Relaxed surfaces of GeHfTe (P4/nmm)

Miller indices refer to the conventional cell with roughly a = 3.9 Å, c = 8.6 Å. A slab's termination, or an adsorbate's site, needn't be the most stable one. Unless it was free, the lattice is the bulk crystal's, which may come from another functional.

A (001) slab (4 Ge, 4 Hf and 4 Te atoms), relaxed in r2SCAN:
12
Lattice="3.731 0 0 0 3.731 0 0 0 32.1645" pbc="T T F"
Te 2.798 2.798 7.518
Hf 0.933 0.933 8.867
Ge 2.798 0.933 10.99
Ge 0.933 2.798 10.99
Hf 2.798 2.798 13.115
Te 0.933 0.933 14.45
Te 2.798 2.798 17.714
Hf 0.933 0.933 19.05
Ge 2.798 0.933 21.175
Ge 0.933 2.798 21.175
Hf 2.798 2.798 23.298
Te 0.933 0.933 24.647
